Relaxed structures from a DFT study of interstitial C at the coincidence interface of B20 CoSi(001) with Ti(0001)

They can include metastable forms and reference structures, such as a clean host or a free molecule. Learned potentials proposed many of the starting structures, and made any amorphous part.

A slab (CCo72Si72Ti60, net moment 19.8 μB), relaxed in r2SCAN with the first 39 atoms held:
205
Lattice="8.7644 0 0 -4.3822 13.1466 0 0 0 33.56" pbc="T T F"
Ti 4.428 11.947 12.849
Ti 0.111 4.222 12.916
Ti 4.551 6.603 12.919
Ti 4.497 1.356 13.08
Ti 0.084 9.249 13.068
Ti 2.911 4.484 13.382
Ti -1.334 6.698 13.352
Ti -2.708 9.281 13.414
Ti 7.466 1.507 13.534
Ti 1.796 1.921 13.504
Ti 6.134 4.07 13.548
Ti 3.014 9.566 13.54
Ti 1.827 7.018 13.574
Ti 1.752 12.111 13.559
Ti -1.797 12.254 13.624
Si -0.18 3.221 15.232
Si 4.22 3.202 15.201
Co 0.727 5.451 15.152
Co 5.112 5.558 15.16
Si 4.209 7.787 15.181
Co 0.829 9.996 15.248
Co 0.681 0.978 15.3
Co 5.21 1.097 15.277
Si -0.12 7.792 15.267
Co 5.079 10.062 15.31
Si 4.046 12.08 15.295
Si -0.081 12.095 15.434
Si 2.914 1.052 15.899
Si -1.48 5.448 15.858
Si 2.891 5.506 15.888
Si -1.456 9.915 15.897
Co 2.01 3.299 16.046
Co -2.36 7.752 16.024
Co 6.377 3.297 16.123
Co 2.012 7.764 16.122
Si 7.277 1.048 16.164
Si 2.903 9.891 16.159
Co -2.349 12.098 16.213
Co 1.991 12.1 16.318
C 6.743 1.649 6.317
Ti 5.495 0.086 6.404
Ti 8.535 0.574 6.361
Ti 1.514 3.141 6.469
Ti 0.231 5.703 6.488
Ti 5.766 5.701 6.531
Ti 4.418 8.297 6.529
Ti 1.356 8.398 6.545
Ti -3.138 11.148 6.537
Ti 4.897 2.745 6.639
Ti -0.141 10.768 6.591
Ti 7.6 3.443 6.785
Ti 2.864 0.612 6.895
Ti 3.083 5.858 6.876
Ti -1.397 8.43 6.868
Ti 2.919 11.049 6.866
Ti 7.084 1.313 8.524
Ti 2.999 3.752 8.62
Ti -1.386 6.412 8.611
Ti 1.138 1.563 8.686
Ti 1.327 6.821 8.72
Ti 2.943 9.076 8.689
Ti -3.102 9.49 8.684
Ti -1.497 11.732 8.725
Ti 5.686 4.16 8.772
Ti 1.21 12.006 8.803
Ti 0.302 4.24 9.015
Ti 4.673 6.836 8.988
Ti 4.487 12.128 8.992
Ti 4.462 1.495 9.142
Ti 0.178 9.438 9.083
Ti 2.872 5.677 10.804
Ti 7.234 3.017 10.905
Ti -1.588 8.264 10.903
Ti 2.744 10.905 10.924
Ti 2.741 0.405 11.012
Ti 6.231 0.412 11.126
Ti 0.126 0.899 11.138
Ti 1.868 3.088 11.069
Ti 6.287 5.615 11.097
Ti 0.23 6.168 11.13
Ti 1.845 8.335 11.143
Ti -2.591 10.916 11.131
Ti 4.52 3.487 11.233
Ti 4.476 8.739 11.173
Ti 0.066 11.409 11.28
Co 4.208 6.795 17.34
Co -0.154 2.401 17.425
Co 4.192 2.366 17.384
Si 0.703 4.636 17.39
Si 5.064 4.641 17.401
Co -0.188 6.769 17.355
Si 5.096 9.033 17.445
Si 0.698 0.237 17.53
Si 5.06 0.257 17.549
Si 0.688 9.016 17.477
Co -0.199 11.127 17.488
Co 4.214 11.191 17.508
Si 2.067 2.446 18.24
Si 2.067 6.809 18.227
Si 6.438 6.813 18.188
Si 6.437 2.445 18.282
Co -1.435 4.572 18.285
Co 2.941 4.585 18.274
Co -1.449 8.947 18.324
Co 2.948 8.951 18.348
Si -2.322 11.182 18.319
Co 2.942 0.196 18.367
Co 7.322 0.207 18.408
Si 2.07 11.191 18.373
Co 0.751 1.141 19.632
Co 5.109 1.138 19.64
Si 4.243 3.276 19.64
Co 0.738 5.498 19.564
Co 5.125 5.504 19.559
Si -0.134 7.624 19.634
Si 4.263 7.63 19.637
Co 0.734 9.861 19.634
Co 5.122 9.864 19.631
Si -0.128 3.276 19.65
Si -0.137 12.021 19.705
Si 4.26 12.028 19.71
Si -1.5 5.454 20.439
Si 2.885 5.455 20.438
Si 2.876 1.08 20.496
Si 7.259 1.083 20.508
Co 2.017 3.323 20.513
Co 6.39 3.32 20.516
Co -2.37 7.678 20.507
Co 2.008 7.678 20.508
Si -1.499 9.816 20.483
Si 2.886 9.816 20.498
Co -2.368 12.072 20.552
Co 2.007 12.074 20.566
Co -0.182 2.403 21.804
Co 4.195 2.404 21.805
Si 0.69 4.637 21.837
Si 5.07 4.637 21.837
Co -0.185 6.764 21.791
Co 4.199 6.764 21.789
Co -0.189 11.143 21.825
Co 4.197 11.147 21.826
Si 0.69 0.255 21.87
Si 5.066 0.255 21.874
Si 0.691 8.998 21.859
Si 5.076 8.999 21.858
Co 2.928 0.206 22.737
Co 7.312 0.206 22.737
Si 2.057 2.449 22.665
Si 6.439 2.45 22.667
Co -1.451 4.587 22.711
Co 2.931 4.587 22.712
Si 2.062 6.817 22.654
Si 6.443 6.817 22.654
Co -1.453 8.958 22.727
Co 2.929 8.958 22.728
Si -2.322 11.201 22.682
Si 2.061 11.2 22.686
Co 0.748 1.135 24.005
Co 5.13 1.135 24.005
Co 0.747 5.511 23.989
Co 5.129 5.511 23.989
Co 0.747 9.888 24.005
Co 5.13 9.888 24.004
Si -0.143 3.272 24.067
Si 4.239 3.273 24.067
Si -0.142 7.644 24.064
Si 4.241 7.644 24.064
Si -0.143 12.032 24.079
Si 4.241 12.032 24.079
Si 2.872 1.067 24.889
Si 7.254 1.067 24.89
Co 1.992 3.296 24.891
Co 6.374 3.296 24.891
Si -1.509 5.447 24.876
Si 2.873 5.447 24.876
Co -2.39 7.671 24.889
Co 1.992 7.671 24.889
Si -1.508 9.825 24.888
Si 2.875 9.825 24.888
Co -2.39 12.056 24.901
Co 1.992 12.056 24.901
Co -0.149 2.364 26.171
Co 4.233 2.364 26.171
Co -0.148 6.74 26.167
Co 4.234 6.74 26.166
Co -0.148 11.123 26.178
Co 4.234 11.123 26.177
Si 0.722 0.216 26.438
Si 5.104 0.216 26.438
Si 0.723 4.598 26.432
Si 5.105 4.598 26.431
Si 0.724 8.974 26.435
Si 5.106 8.975 26.434
Co 2.91 0.155 27.013
Co 7.292 0.155 27.013
Co -1.471 4.538 27.005
Co 2.911 4.538 27.005
Co -1.47 8.915 27.01
Co 2.912 8.915 27.01
Si 2.091 2.366 27.056
Si 6.473 2.366 27.056
Si 2.092 6.743 27.052
Si 6.474 6.743 27.051
Si -2.29 11.124 27.061
Si 2.093 11.124 27.061

A slab (CCo72Si72Ti60, net moment 18.6 μB), relaxed in r2SCAN with the first 39 atoms held:
205
Lattice="8.7644 0 0 -4.3822 13.1466 0 0 0 33.56" pbc="T T F"
Ti 4.428 11.947 12.849
Ti 0.111 4.222 12.916
Ti 4.551 6.603 12.919
Ti 4.497 1.356 13.08
Ti 0.084 9.249 13.068
Ti 2.911 4.484 13.382
Ti -1.334 6.698 13.352
Ti -2.708 9.281 13.414
Ti 7.466 1.507 13.534
Ti 1.796 1.921 13.504
Ti 6.134 4.07 13.548
Ti 3.014 9.566 13.54
Ti 1.827 7.018 13.574
Ti 1.752 12.111 13.559
Ti -1.797 12.254 13.624
Si -0.18 3.221 15.232
Si 4.22 3.202 15.201
Co 0.727 5.451 15.152
Co 5.112 5.558 15.16
Si 4.209 7.787 15.181
Co 0.829 9.996 15.248
Co 0.681 0.978 15.3
Co 5.21 1.097 15.277
Si -0.12 7.792 15.267
Co 5.079 10.062 15.31
Si 4.046 12.08 15.295
Si -0.081 12.095 15.434
Si 2.914 1.052 15.899
Si -1.48 5.448 15.858
Si 2.891 5.506 15.888
Si -1.456 9.915 15.897
Co 2.01 3.299 16.046
Co -2.36 7.752 16.024
Co 6.377 3.297 16.123
Co 2.012 7.764 16.122
Si 7.277 1.048 16.164
Si 2.903 9.891 16.159
Co -2.349 12.098 16.213
Co 1.991 12.1 16.318
C 3.429 4.299 6.319
Ti 1.608 3.301 6.376
Ti 4.679 2.725 6.517
Ti -0.158 5.699 6.501
Ti 1.18 8.432 6.521
Ti -3.066 11.009 6.547
Ti 5.79 0.31 6.561
Ti 0.136 0.426 6.551
Ti 5.256 5.433 6.557
Ti 4.471 8.247 6.556
Ti 0.036 10.91 6.597
Ti 3.046 0.507 6.844
Ti 7.562 3.154 6.79
Ti 2.653 6.125 6.765
Ti -1.479 8.567 6.891
Ti 2.992 11.133 6.9
Ti 3.161 3.957 8.541
Ti 7.32 1.19 8.647
Ti -1.603 6.456 8.576
Ti 2.833 9.045 8.63
Ti 1.379 1.602 8.683
Ti -1.503 11.722 8.715
Ti 5.87 4.026 8.751
Ti 1.083 6.882 8.75
Ti 5.561 9.461 8.766
Ti 1.232 12.031 8.814
Ti 0.288 4.22 8.923
Ti 4.521 6.792 8.977
Ti 4.568 12.116 9.049
Ti 4.567 1.497 9.08
Ti 0.116 9.501 9.102
Ti 2.782 5.723 10.84
Ti -1.617 8.242 10.903
Ti 2.764 10.906 10.901
Ti 2.808 0.407 11.02
Ti 7.275 3.008 10.951
Ti 1.867 3.111 11.039
Ti 6.212 5.601 11.066
Ti 0.152 6.145 11.121
Ti 1.804 8.345 11.136
Ti -2.555 10.913 11.145
Ti 6.282 0.424 11.151
Ti 0.203 0.896 11.158
Ti 4.499 3.481 11.194
Ti 4.45 8.738 11.177
Ti 0.094 11.422 11.297
Co 4.208 6.795 17.34
Co -0.154 2.401 17.425
Co 4.192 2.366 17.384
Si 0.704 4.635 17.39
Si 5.064 4.641 17.401
Co -0.188 6.769 17.355
Si 5.096 9.033 17.445
Si 0.698 0.236 17.53
Si 5.06 0.257 17.549
Si 0.688 9.016 17.477
Co -0.199 11.127 17.488
Co 4.214 11.191 17.508
Si 2.067 2.446 18.24
Si 2.067 6.808 18.227
Si 6.439 6.813 18.188
Si 6.437 2.444 18.282
Co -1.435 4.572 18.285
Co 2.941 4.585 18.274
Co -1.449 8.947 18.325
Co 2.948 8.951 18.348
Si -2.322 11.182 18.319
Co 2.942 0.196 18.367
Co 7.322 0.207 18.408
Si 2.07 11.191 18.373
Co 0.751 1.141 19.632
Co 5.109 1.137 19.641
Si 4.244 3.276 19.64
Co 0.738 5.498 19.565
Co 5.125 5.504 19.559
Si -0.134 7.624 19.634
Si 4.263 7.63 19.637
Co 0.735 9.861 19.635
Co 5.122 9.864 19.632
Si -0.128 3.276 19.651
Si -0.136 12.021 19.705
Si 4.26 12.028 19.711
Si -1.5 5.454 20.439
Si 2.885 5.455 20.439
Si 2.876 1.08 20.496
Si 7.259 1.083 20.508
Co 2.017 3.323 20.513
Co 6.39 3.32 20.516
Co -2.37 7.678 20.507
Co 2.008 7.678 20.508
Si -1.498 9.816 20.483
Si 2.886 9.816 20.498
Co -2.368 12.072 20.552
Co 2.007 12.074 20.566
Co -0.182 2.403 21.804
Co 4.195 2.404 21.805
Si 0.691 4.637 21.837
Si 5.071 4.637 21.837
Co -0.185 6.764 21.791
Co 4.199 6.764 21.789
Co -0.188 11.143 21.825
Co 4.197 11.147 21.826
Si 0.69 0.254 21.87
Si 5.066 0.255 21.874
Si 0.691 8.998 21.859
Si 5.076 8.999 21.858
Co 2.928 0.205 22.737
Co 7.312 0.206 22.737
Si 2.057 2.449 22.665
Si 6.439 2.45 22.667
Co -1.451 4.587 22.711
Co 2.931 4.587 22.712
Si 2.062 6.817 22.654
Si 6.443 6.817 22.654
Co -1.453 8.958 22.727
Co 2.929 8.958 22.728
Si -2.321 11.201 22.682
Si 2.061 11.2 22.686
Co 0.749 1.135 24.005
Co 5.13 1.135 24.005
Co 0.747 5.511 23.989
Co 5.129 5.511 23.989
Co 0.748 9.888 24.005
Co 5.13 9.888 24.004
Si -0.143 3.272 24.067
Si 4.239 3.273 24.067
Si -0.142 7.644 24.064
Si 4.242 7.644 24.064
Si -0.142 12.031 24.079
Si 4.241 12.032 24.079
Si 2.872 1.067 24.889
Si 7.255 1.067 24.89
Co 1.992 3.296 24.891
Co 6.374 3.296 24.891
Si -1.509 5.447 24.876
Si 2.873 5.447 24.876
Co -2.39 7.671 24.889
Co 1.992 7.671 24.889
Si -1.508 9.825 24.888
Si 2.875 9.825 24.888
Co -2.39 12.056 24.901
Co 1.992 12.056 24.902
Co -0.149 2.364 26.171
Co 4.233 2.364 26.171
Co -0.148 6.74 26.167
Co 4.234 6.74 26.167
Co -0.148 11.123 26.178
Co 4.234 11.123 26.178
Si 0.722 0.216 26.438
Si 5.104 0.216 26.438
Si 0.723 4.598 26.432
Si 5.105 4.598 26.431
Si 0.724 8.974 26.435
Si 5.106 8.974 26.434
Co 2.91 0.155 27.013
Co 7.292 0.155 27.013
Co -1.471 4.538 27.005
Co 2.912 4.538 27.005
Co -1.47 8.915 27.01
Co 2.912 8.915 27.01
Si 2.091 2.365 27.056
Si 6.473 2.365 27.056
Si 2.092 6.743 27.052
Si 6.474 6.743 27.051
Si -2.29 11.124 27.061
Si 2.093 11.124 27.061

A slab (CCo72Si72Ti60, net moment 19.4 μB), relaxed in r2SCAN with the first 39 atoms held:
205
Lattice="8.7644 0 0 -4.3822 13.1466 0 0 0 33.56" pbc="T T F"
Ti 4.428 11.947 12.849
Ti 0.111 4.222 12.916
Ti 4.551 6.603 12.919
Ti 4.497 1.356 13.08
Ti 0.084 9.249 13.068
Ti 2.911 4.484 13.382
Ti -1.334 6.698 13.352
Ti -2.708 9.281 13.414
Ti 7.466 1.507 13.534
Ti 1.796 1.921 13.504
Ti 6.134 4.07 13.548
Ti 3.014 9.566 13.54
Ti 1.827 7.018 13.574
Ti 1.752 12.111 13.559
Ti -1.797 12.254 13.624
Si -0.18 3.221 15.232
Si 4.22 3.202 15.201
Co 0.727 5.451 15.152
Co 5.112 5.558 15.16
Si 4.209 7.787 15.181
Co 0.829 9.996 15.248
Co 0.681 0.978 15.3
Co 5.21 1.097 15.277
Si -0.12 7.792 15.267
Co 5.079 10.062 15.31
Si 4.046 12.08 15.295
Si -0.081 12.095 15.434
Si 2.914 1.052 15.899
Si -1.48 5.448 15.858
Si 2.891 5.506 15.888
Si -1.456 9.915 15.897
Co 2.01 3.299 16.046
Co -2.36 7.752 16.024
Co 6.377 3.297 16.123
Co 2.012 7.764 16.122
Si 7.277 1.048 16.164
Si 2.903 9.891 16.159
Co -2.349 12.098 16.213
Co 1.991 12.1 16.318
C -2.393 9.593 6.311
Ti 4.63 8.454 6.364
Ti 5.568 0.462 6.519
Ti 1.375 3.108 6.465
Ti 0.167 5.558 6.535
Ti 5.831 5.702 6.514
Ti -3.173 11.444 6.5
Ti 8.474 0.493 6.566
Ti 4.453 3.002 6.554
Ti 1.505 8.545 6.58
Ti -0.529 10.676 6.607
Ti -1.177 8.013 6.686
Ti 2.95 0.639 6.827
Ti 3.114 5.897 6.82
Ti 2.911 11.071 6.846
Ti 7.375 3.196 6.878
Ti -2.803 9.52 8.515
Ti 2.893 3.819 8.608
Ti 7.172 1.187 8.71
Ti 1.204 1.492 8.682
Ti 5.61 4.145 8.746
Ti -1.379 6.322 8.697
Ti 1.332 6.8 8.673
Ti 3.101 9.138 8.7
Ti 1.22 12.006 8.697
Ti -1.467 11.91 8.804
Ti 4.711 6.883 8.894
Ti 0.21 4.139 9.019
Ti 0.207 9.444 9.031
Ti 4.486 1.541 9.06
Ti 4.481 12.06 9.071
Ti 2.903 5.704 10.788
Ti 7.185 3.016 10.932
Ti -1.542 8.252 10.918
Ti 2.711 10.925 10.949
Ti 2.764 0.432 11.069
Ti 6.207 0.406 11.139
Ti 1.851 3.104 11.07
Ti 6.268 5.615 11.098
Ti 0.251 6.14 11.122
Ti 1.853 8.336 11.116
Ti 4.501 8.735 11.129
Ti -2.595 10.894 11.109
Ti 0.141 0.902 11.162
Ti 4.493 3.487 11.228
Ti 0.056 11.399 11.255
Co 4.208 6.795 17.34
Co -0.154 2.401 17.425
Co 4.192 2.366 17.384
Si 0.703 4.636 17.39
Si 5.064 4.641 17.401
Co -0.188 6.769 17.355
Si 5.096 9.033 17.445
Si 0.698 0.237 17.53
Si 5.06 0.257 17.549
Si 0.688 9.016 17.477
Co -0.198 11.127 17.488
Co 4.214 11.191 17.508
Si 2.067 2.446 18.24
Si 2.067 6.809 18.227
Si 6.438 6.813 18.188
Si 6.438 2.445 18.281
Co -1.436 4.572 18.285
Co 2.941 4.585 18.274
Co -1.449 8.947 18.324
Co 2.948 8.951 18.348
Si -2.322 11.182 18.319
Co 2.942 0.196 18.366
Co 7.322 0.207 18.408
Si 2.07 11.191 18.373
Co 0.751 1.141 19.632
Co 5.109 1.138 19.64
Si 4.244 3.276 19.64
Co 0.738 5.498 19.564
Co 5.125 5.504 19.559
Si -0.134 7.624 19.634
Si 4.263 7.63 19.637
Co 0.734 9.861 19.634
Co 5.122 9.864 19.631
Si -0.128 3.276 19.65
Si -0.136 12.021 19.704
Si 4.26 12.028 19.71
Si -1.5 5.454 20.439
Si 2.885 5.455 20.438
Si 2.876 1.08 20.496
Si 7.259 1.083 20.508
Co 2.017 3.323 20.513
Co 6.39 3.32 20.516
Co -2.37 7.678 20.507
Co 2.008 7.678 20.508
Si -1.499 9.816 20.483
Si 2.886 9.816 20.498
Co -2.368 12.072 20.552
Co 2.007 12.075 20.566
Co -0.182 2.403 21.804
Co 4.195 2.404 21.805
Si 0.69 4.637 21.837
Si 5.07 4.637 21.837
Co -0.185 6.764 21.791
Co 4.199 6.764 21.788
Co -0.189 11.143 21.825
Co 4.197 11.147 21.826
Si 0.69 0.255 21.87
Si 5.066 0.255 21.874
Si 0.691 8.998 21.859
Si 5.076 8.999 21.858
Co 2.928 0.206 22.736
Co 7.312 0.206 22.737
Si 2.057 2.449 22.665
Si 6.439 2.45 22.667
Co -1.451 4.587 22.711
Co 2.931 4.587 22.712
Si 2.062 6.817 22.654
Si 6.443 6.817 22.654
Co -1.453 8.959 22.727
Co 2.929 8.958 22.728
Si -2.322 11.201 22.682
Si 2.061 11.2 22.686
Co 0.748 1.135 24.005
Co 5.13 1.135 24.005
Co 0.747 5.511 23.989
Co 5.129 5.511 23.989
Co 0.747 9.888 24.005
Co 5.13 9.888 24.004
Si -0.143 3.272 24.066
Si 4.239 3.273 24.067
Si -0.142 7.644 24.064
Si 4.241 7.644 24.064
Si -0.142 12.032 24.079
Si 4.241 12.032 24.079
Si 2.872 1.067 24.889
Si 7.255 1.067 24.89
Co 1.992 3.296 24.891
Co 6.374 3.296 24.891
Si -1.509 5.447 24.876
Si 2.873 5.447 24.876
Co -2.39 7.671 24.889
Co 1.992 7.671 24.889
Si -1.508 9.825 24.888
Si 2.875 9.825 24.888
Co -2.39 12.056 24.901
Co 1.992 12.056 24.901
Co -0.149 2.364 26.171
Co 4.233 2.364 26.171
Co -0.148 6.74 26.166
Co 4.234 6.74 26.166
Co -0.148 11.123 26.178
Co 4.234 11.123 26.177
Si 0.722 0.216 26.438
Si 5.104 0.216 26.438
Si 0.723 4.598 26.432
Si 5.105 4.598 26.431
Si 0.724 8.974 26.435
Si 5.106 8.974 26.434
Co 2.91 0.155 27.013
Co 7.292 0.155 27.013
Co -1.471 4.538 27.005
Co 2.911 4.538 27.005
Co -1.47 8.915 27.01
Co 2.912 8.915 27.01
Si 2.091 2.366 27.055
Si 6.473 2.366 27.055
Si 2.092 6.743 27.051
Si 6.474 6.743 27.051
Si -2.29 11.124 27.061
Si 2.093 11.124 27.061

A slab (CCo72Si72Ti60, net moment 20.1 μB), relaxed in r2SCAN with the first 39 atoms held:
205
Lattice="8.7644 0 0 -4.3822 13.1466 0 0 0 33.56" pbc="T T F"
Ti 4.428 11.947 12.849
Ti 0.111 4.222 12.916
Ti 4.551 6.603 12.919
Ti 4.497 1.356 13.08
Ti 0.084 9.249 13.068
Ti 2.911 4.484 13.382
Ti -1.334 6.698 13.352
Ti -2.708 9.281 13.414
Ti 7.466 1.507 13.534
Ti 1.796 1.921 13.504
Ti 6.134 4.07 13.548
Ti 3.014 9.566 13.54
Ti 1.827 7.018 13.574
Ti 1.752 12.111 13.559
Ti -1.797 12.254 13.624
Si -0.18 3.221 15.232
Si 4.22 3.202 15.201
Co 0.727 5.451 15.152
Co 5.112 5.558 15.16
Si 4.209 7.787 15.181
Co 0.829 9.996 15.248
Co 0.681 0.978 15.3
Co 5.21 1.097 15.277
Si -0.12 7.792 15.267
Co 5.079 10.062 15.31
Si 4.046 12.08 15.295
Si -0.081 12.095 15.434
Si 2.914 1.052 15.899
Si -1.48 5.448 15.858
Si 2.891 5.506 15.888
Si -1.456 9.915 15.897
Co 2.01 3.299 16.046
Co -2.36 7.752 16.024
Co 6.377 3.297 16.123
Co 2.012 7.764 16.122
Si 7.277 1.048 16.164
Si 2.903 9.891 16.159
Co -2.349 12.098 16.213
Co 1.991 12.1 16.318
Ti 5.705 0.492 6.541
Ti 4.419 2.983 6.547
Ti 1.331 3.104 6.508
Ti 0.043 5.63 6.515
Ti 5.708 5.732 6.495
Ti 4.406 8.275 6.53
Ti 1.312 8.391 6.518
Ti -3.071 11.032 6.545
Ti 0.015 0.376 6.558
Ti -0.002 10.911 6.573
Ti 2.993 0.576 6.846
Ti 7.377 3.213 6.822
Ti 2.994 5.844 6.832
Ti -1.396 8.487 6.836
Ti 2.965 11.116 6.868
Ti 2.92 3.812 8.636
Ti -1.469 6.446 8.61
Ti 7.283 1.193 8.662
Ti 1.274 1.523 8.724
Ti 5.652 4.149 8.715
Ti 1.261 6.804 8.693
Ti 2.907 9.075 8.656
Ti -3.116 9.432 8.712
Ti -1.49 11.728 8.71
Ti 1.232 12.063 8.755
Ti 4.551 1.543 9.046
Ti 0.185 4.186 8.984
Ti 4.595 6.812 8.976
Ti 0.171 9.469 9.045
Ti 4.542 12.068 9.05
Ti 2.837 5.694 10.827
Ti 7.204 3.011 10.927
Ti -1.581 8.262 10.908
Ti 2.744 10.91 10.914
Ti 2.799 0.409 11.009
Ti 6.25 0.415 11.146
Ti 1.844 3.099 11.073
Ti 6.259 5.615 11.079
Ti 0.201 6.151 11.116
Ti 1.827 8.334 11.123
Ti -2.557 10.915 11.137
Ti 0.166 0.892 11.167
Ti 4.497 3.491 11.217
Ti 4.471 8.741 11.162
Ti 0.087 11.41 11.27
Co 4.208 6.796 17.34
Co -0.153 2.4 17.425
Co 4.193 2.366 17.384
Si 0.703 4.636 17.389
Si 5.064 4.642 17.399
Co -0.188 6.77 17.355
Si 5.096 9.034 17.445
Si 0.698 0.236 17.531
Si 5.06 0.256 17.55
Si 0.688 9.017 17.478
Co -0.199 11.127 17.489
Co 4.214 11.191 17.509
Si 2.066 2.445 18.239
Si 2.067 6.81 18.226
Si 6.438 6.814 18.187
Si 6.438 2.443 18.28
Co -1.436 4.572 18.283
Co 2.941 4.585 18.271
Co -1.45 8.949 18.326
Co 2.947 8.954 18.349
Si -2.322 11.182 18.321
Co 2.942 0.195 18.367
Co 7.322 0.205 18.409
Si 2.07 11.191 18.375
Co 0.752 1.137 19.634
Co 5.112 1.136 19.641
Si -0.128 3.274 19.647
Si 4.244 3.275 19.635
Co 0.736 5.499 19.561
Co 5.124 5.505 19.557
Si -0.135 7.627 19.633
Si 4.262 7.633 19.636
Co 0.734 9.863 19.637
Co 5.122 9.866 19.634
Si -0.136 12.021 19.708
Si 4.262 12.027 19.715
Si -1.501 5.456 20.434
Si 2.882 5.457 20.432
Si 2.877 1.078 20.495
Si 7.261 1.078 20.51
Co 2.016 3.322 20.508
Co 6.391 3.318 20.512
Co -2.372 7.681 20.506
Co 2.007 7.682 20.505
Si -1.499 9.818 20.487
Si 2.887 9.818 20.502
Co -2.365 12.071 20.558
Co 2.009 12.072 20.569
Co -0.178 2.399 21.801
Co 4.197 2.403 21.799
Si 0.688 4.638 21.828
Si 5.07 4.636 21.826
Co -0.186 6.769 21.788
Co 4.197 6.765 21.782
Co -0.19 11.145 21.833
Co 4.202 11.147 21.834
Si 0.692 0.249 21.876
Si 5.071 0.253 21.874
Si 0.689 9.002 21.863
Si 5.076 9.003 21.864
Si 2.053 6.819 22.645
Si 6.443 6.816 22.644
Co 2.933 0.207 22.739
Co 7.321 0.195 22.746
Si 2.057 2.448 22.656
Si 6.444 2.446 22.658
Co -1.45 4.586 22.7
Co 2.926 4.59 22.698
Co -1.455 8.965 22.736
Co 2.925 8.959 22.736
Si -2.325 11.205 22.702
Si 2.067 11.198 22.692
Co 0.755 1.131 24.011
Co 5.143 1.14 24
Si 4.245 3.279 24.048
Co 0.736 5.515 23.982
Co 5.131 5.506 23.973
Si 4.23 7.62 24.036
Co 0.744 9.897 24.015
Co 5.124 9.882 24.026
Si -0.142 3.272 24.055
Si -0.146 7.65 24.06
Si -0.127 12.045 24.079
Si 4.256 12.024 24.12
Si 2.883 1.094 24.871
Si 7.268 1.07 24.886
Co 1.991 3.307 24.87
Co 6.379 3.295 24.879
Si -1.51 5.439 24.865
Si 2.856 5.442 24.853
Co -2.392 7.663 24.879
Co 1.974 7.672 24.892
Si -1.516 9.844 24.906
Si 2.87 9.825 24.905
Co 2.022 12.045 24.915
Co -2.381 12.08 24.944
Co -0.142 2.377 26.163
Co 4.249 2.387 26.153
Co 4.202 6.703 26.153
Co -0.174 6.754 26.168
Co -0.135 11.156 26.172
Si 4.996 8.786 26.341
Co 4.266 11.033 26.284
Si 5.153 0.256 26.431
Si 0.719 4.606 26.424
Si 5.108 4.585 26.431
Si 0.664 8.986 26.436
Si 0.766 0.266 26.484
Co 7.328 0.158 27.007
Co 2.98 0.301 27.023
Si 2.089 2.421 27.042
Si 6.486 2.368 27.047
Co -1.469 4.53 26.993
Co 2.908 4.552 26.99
Si 2.056 6.725 27.047
Si 6.448 6.69 27.044
Co -1.546 8.914 27.039
Co 2.834 8.91 27.027
Si 2.051 11.143 27.083
Si -2.077 11.401 27.251
C -3.197 10.046 27.511
